Relaxed surfaces of Sr2GaLiMg2N4 (P21/m)

Miller indices refer to the conventional cell with roughly a = 6.2 Å, b = 7.2 Å, c = 6.2 Å, beta = 89.9°. A slab's termination, or an adsorbate's site, needn't be the most stable one. Unless it was free, the lattice is the bulk crystal's, which may come from another functional.

A (102) slab with H added as an adsorbate (6 Ga, 1 H, 6 Li, 12 Mg, 24 N and 12 Sr atoms), relaxed in r2SCAN with the first 36 atoms held:
61
Lattice="7.2119 0 0 0 13.8463 0 0 0 22.8699" pbc="T T F"
Li 1.803 9.314 6.567
Mg 3.688 2.478 6.878
Mg 7.13 2.478 6.878
Ga 5.409 9.591 7.096
N 1.803 3.319 7.229
Sr 5.409 12.73 7.221
Sr 0.017 5.561 7.298
Sr 3.589 5.561 7.298
Sr 1.803 12.299 7.336
N 5.409 3.544 7.366
N 3.716 10.44 7.358
N 7.102 10.44 7.358
N 0.098 0.583 7.687
N 3.508 0.583 7.687
N 1.803 7.402 7.664
N 5.409 7.74 7.692
Ga 1.803 1.496 8.271
Mg 0.19 8.504 8.283
Mg 3.416 8.504 8.283
Li 5.409 1.61 8.488
Li 1.803 3.887 9.177
Ga 5.409 3.968 9.378
Mg 3.719 10.862 9.483
Mg 7.099 10.862 9.483
N 3.73 4.905 9.926
N 7.088 4.905 9.926
N 1.803 11.679 9.944
N 5.409 11.926 10.115
Sr 1.803 6.717 10.202
Sr 5.409 7.114 10.168
Sr 0 13.839 10.185
Sr 3.606 13.839 10.185
N 1.803 1.905 10.255
N 5.409 2.152 10.426
N 0.124 8.926 10.444
N 3.482 8.926 10.444
Mg 0.105 2.939 10.901
Mg 3.501 2.939 10.901
Ga 1.803 9.893 10.969
Li 5.409 9.96 11.16
Li 1.803 12.196 11.897
Mg 3.725 5.308 12.086
Mg 7.093 5.308 12.086
Ga 5.409 12.283 12.087
N 1.803 6.061 12.682
N 5.409 6.387 12.713
N 3.719 13.251 12.678
N 7.099 13.25 12.678
N 0.093 3.388 13.025
N 3.513 3.387 13.025
Sr 0.027 8.447 13.042
Sr 3.579 8.447 13.043
N 1.803 10.316 12.984
Sr 5.409 1.356 13.083
N 5.409 10.504 13.136
Sr 1.803 1.037 13.234
Ga 1.803 4.198 13.327
Mg 0.09 11.434 13.628
Mg 3.516 11.434 13.628
Li 5.409 4.119 13.669
H 5.409 6.425 13.744

A (102) slab with H added as an adsorbate (6 Ga, 1 H, 6 Li, 12 Mg, 24 N and 12 Sr atoms), relaxed in r2SCAN with the first 36 atoms held:
61
Lattice="7.2119 0 0 0 13.8463 0 0 0 22.8699" pbc="T T F"
Li 1.803 9.314 6.567
Mg 3.688 2.478 6.878
Mg 7.13 2.478 6.878
Ga 5.409 9.591 7.096
N 1.803 3.319 7.229
Sr 5.409 12.73 7.221
Sr 0.017 5.561 7.298
Sr 3.589 5.561 7.298
Sr 1.803 12.299 7.336
N 5.409 3.544 7.366
N 3.716 10.44 7.358
N 7.102 10.44 7.358
N 0.098 0.583 7.687
N 3.508 0.583 7.687
N 1.803 7.402 7.664
N 5.409 7.74 7.692
Ga 1.803 1.496 8.271
Mg 0.19 8.504 8.283
Mg 3.416 8.504 8.283
Li 5.409 1.61 8.488
Li 1.803 3.887 9.177
Ga 5.409 3.968 9.378
Mg 3.719 10.862 9.483
Mg 7.099 10.862 9.483
N 3.73 4.905 9.926
N 7.088 4.905 9.926
N 1.803 11.679 9.944
N 5.409 11.926 10.115
Sr 1.803 6.717 10.202
Sr 5.409 7.114 10.168
Sr 0 13.839 10.185
Sr 3.606 13.839 10.185
N 1.803 1.905 10.255
N 5.409 2.152 10.426
N 0.124 8.926 10.444
N 3.482 8.926 10.444
Mg 0.114 2.959 10.893
Mg 3.496 2.957 10.852
Ga 1.804 9.864 10.992
Li 5.415 9.939 11.188
Li 1.808 12.211 11.879
Mg 7.002 5.325 11.987
Ga 5.398 12.319 12.09
Mg 3.792 5.317 12.16
N 1.793 6.105 12.681
N 5.433 6.423 12.746
N 3.703 13.263 12.687
N 7.096 13.263 12.688
N 3.313 3.351 12.972
N 0.028 3.45 13.013
N 1.803 10.304 13.003
Sr 5.464 1.46 13.054
Sr 0.007 8.275 13.083
Sr 3.642 8.306 13.088
N 5.4 10.524 13.138
Sr 1.789 1.057 13.214
Ga 1.642 4.351 13.483
Mg 0.076 11.366 13.509
Mg 3.518 11.377 13.524
H 3.845 3.391 13.847
Li 5.913 4.878 14.057

A (102) slab (6 Ga, 6 Li, 12 Mg, 24 N and 12 Sr atoms), relaxed in r2SCAN with the first 36 atoms held:
60
Lattice="7.2119 0 0 0 13.8463 0 0 0 22.8699" pbc="T T F"
Li 1.803 9.314 6.567
Mg 3.688 2.478 6.878
Mg 7.13 2.478 6.878
Ga 5.409 9.591 7.096
N 1.803 3.319 7.229
Sr 5.409 12.73 7.221
Sr 0.017 5.561 7.298
Sr 3.589 5.561 7.298
Sr 1.803 12.299 7.336
N 5.409 3.544 7.366
N 3.716 10.44 7.358
N 7.102 10.44 7.358
N 0.098 0.583 7.687
N 3.508 0.583 7.687
N 1.803 7.402 7.664
N 5.409 7.74 7.692
Ga 1.803 1.496 8.271
Mg 0.19 8.504 8.283
Mg 3.416 8.504 8.283
Li 5.409 1.61 8.488
Li 1.803 3.887 9.177
Ga 5.409 3.968 9.378
Mg 3.719 10.862 9.483
Mg 7.099 10.862 9.483
N 3.73 4.905 9.926
N 7.088 4.905 9.926
N 1.803 11.679 9.944
N 5.409 11.926 10.115
Sr 1.803 6.717 10.202
Sr 5.409 7.114 10.168
Sr 0 13.839 10.185
Sr 3.606 13.839 10.185
N 1.803 1.905 10.255
N 5.409 2.152 10.426
N 0.124 8.926 10.444
N 3.482 8.926 10.444
Mg 0.112 2.968 10.886
Mg 3.494 2.968 10.886
Ga 1.803 9.863 10.992
Li 5.409 9.944 11.192
Li 1.803 12.221 11.882
Mg 3.797 5.326 12.087
Mg 7.021 5.326 12.087
Ga 5.409 12.337 12.099
N 1.803 6.09 12.679
N 5.409 6.428 12.71
N 3.704 13.249 12.683
N 7.114 13.249 12.683
Sr 5.409 1.537 13.037
N 0.11 3.39 13.011
N 3.496 3.39 13.011
N 1.803 10.287 13.004
Sr 1.803 1.101 13.15
Sr 3.622 8.27 13.072
Sr 7.196 8.27 13.072
N 5.409 10.512 13.14
Ga 1.803 4.24 13.275
Mg 0.081 11.353 13.492
Mg 3.524 11.353 13.492
Li 5.409 4.534 13.802
